Relaxed structures: Fm-3m NaBr(100) on F-43m ScNiSb(110)

3 cells of NaBr(100) on 2 of ScNiSb(110), with [011] along [1-10]; the film is strained by +3.0% and −2.9% in the plane and +0.2% along its normal. The learned potential PET-MAD placed the film on the substrate, for up to three pairs of terminations. DFT then relaxed up to 6 Å on each side of the interface, with the rest of the substrate held and the rest of the film rigid, and the same atoms of each slab alone.

The interface (21 Br, 21 Na, 22 Ni, 22 Sb and 22 Sc atoms), relaxed in r2SCAN+rVV10:
108
Lattice="4.2891 0 0 0 12.1315 0 0 0 56" pbc="T T F"
Sb 0 3.015 6.744
Sb 0 9.081 6.744
Sc 0.001 6.031 6.947
Sc 0.001 12.096 6.947
Ni 2.144 4.454 7.046
Ni 2.144 10.52 7.046
Sb 2.144 0.01 9.026
Ni 0 1.508 9.041
Sc 2.147 3.027 8.997
Sb 2.144 6.076 9.026
Ni 0 7.574 9.041
Sc 2.147 9.093 8.997
Sc 0.002 0.001 11.161
Sb 4.288 3.034 11.16
Ni 2.144 4.547 11.162
Sc 0.002 6.067 11.161
Sb 4.288 9.1 11.16
Ni 2.144 10.612 11.162
Sb 2.145 0 13.287
Ni 0 1.516 13.287
Sc 2.145 3.033 13.287
Sb 2.145 6.066 13.287
Ni 0 7.582 13.287
Sc 2.145 9.099 13.287
Sc 0 0 15.432
Sb 0 3.033 15.432
Ni 2.145 4.549 15.432
Sc 0 6.066 15.432
Sb 0 9.099 15.432
Ni 2.145 10.615 15.432
Sb 2.145 0 17.577
Ni 0 1.516 17.577
Sc 2.145 3.033 17.577
Sb 2.145 6.066 17.577
Ni 0 7.582 17.577
Sc 2.145 9.099 17.577
Sc 0 0 19.721
Sb 0 3.033 19.721
Ni 2.145 4.549 19.721
Sc 0 6.066 19.721
Sb 0 9.099 19.721
Ni 2.145 10.615 19.721
Sb 2.145 0 21.866
Ni 0 1.516 21.866
Sc 2.145 3.033 21.866
Sb 2.145 6.066 21.866
Ni 0 7.582 21.866
Sc 2.145 9.099 21.866
Sb 0.001 3.03 23.997
Ni 2.146 4.556 23.995
Sc 0.001 6.065 23.999
Sb 0.002 9.095 24.018
Ni 2.146 10.615 24.006
Sc 0.002 12.118 23.996
Sb 2.148 0.01 26.128
Ni 0.003 1.474 26.128
Sc 2.147 3.039 26.131
Sb 2.147 6.092 26.118
Ni 0.003 7.553 26.155
Sc 2.148 9.115 26.198
Ni 2.147 4.526 28.1
Ni 2.15 10.59 28.149
Sc 0.003 6.039 28.216
Sc 0.005 12.112 28.228
Sb 0.003 3.006 28.285
Sb 0.006 9.043 28.415
Br 2.178 0.056 30.353
Br 2.183 5.656 30.414
Na 2.135 2.824 30.501
Na 0.046 7.31 31.427
Na 0.044 10.591 31.418
Br 2.192 8.95 32.04
Br 0.092 2.869 34.116
Na 2.23 0.861 34.484
Na 2.23 4.888 34.45
Br 0.081 6.829 34.543
Br 0.08 11.054 34.543
Na 2.23 8.938 34.703
Br 2.231 0.853 37.469
Na 0.086 2.875 37.469
Br 2.231 4.897 37.469
Na 0.086 6.919 37.469
Br 2.231 8.941 37.469
Na 0.086 10.963 37.469
Na 2.231 0.853 40.419
Br 0.086 2.875 40.419
Na 2.231 4.897 40.419
Br 0.086 6.919 40.419
Na 2.231 8.941 40.419
Br 0.086 10.963 40.419
Br 2.231 0.853 43.37
Na 0.086 2.875 43.37
Br 2.231 4.897 43.37
Na 0.086 6.919 43.37
Br 2.231 8.941 43.37
Na 0.086 10.963 43.37
Na 2.24 0.856 46.34
Br 0.087 2.872 46.301
Na 2.24 4.899 46.34
Br 0.087 6.916 46.301
Na 2.24 8.943 46.34
Br 0.087 10.96 46.301
Na 0.089 2.872 49.199
Na 0.089 6.916 49.199
Na 0.089 10.96 49.199
Br 2.233 0.848 49.33
Br 2.233 4.892 49.33
Br 2.233 8.936 49.33

The strained slab of Fm-3m NaBr(100) alone (21 Br and 21 Na atoms), relaxed in r2SCAN+rVV10:
42
Lattice="4.2891 0 0 0 12.1315 0 0 0 32" pbc="T T F"
Br 2.275 0.828 7.089
Br 2.269 4.872 7.095
Br 2.27 8.915 7.091
Na 0.136 2.849 7.225
Na 0.125 6.895 7.23
Na 0.132 10.938 7.228
Na 2.278 0.838 10.077
Br 0.124 2.855 10.119
Na 2.27 4.879 10.077
Br 0.124 6.898 10.119
Na 2.269 8.925 10.077
Br 0.123 10.943 10.116
Br 2.266 0.836 13.05
Na 0.121 2.858 13.05
Br 2.266 4.88 13.05
Na 0.121 6.902 13.05
Br 2.266 8.924 13.05
Na 0.121 10.946 13.05
Na 2.266 0.836 16
Br 0.121 2.858 16
Na 2.266 4.88 16
Br 0.121 6.902 16
Na 2.266 8.924 16
Br 0.121 10.946 16
Br 2.266 0.836 18.95
Na 0.121 2.858 18.95
Br 2.266 4.88 18.95
Na 0.121 6.902 18.95
Br 2.266 8.924 18.95
Na 0.121 10.946 18.95
Na 2.276 0.838 21.921
Br 0.122 2.855 21.882
Na 2.276 4.882 21.921
Br 0.122 6.899 21.882
Na 2.276 8.926 21.921
Br 0.122 10.942 21.882
Na 0.124 2.855 24.78
Na 0.124 6.899 24.78
Na 0.124 10.943 24.78
Br 2.268 0.831 24.911
Br 2.268 4.875 24.911
Br 2.268 8.919 24.911
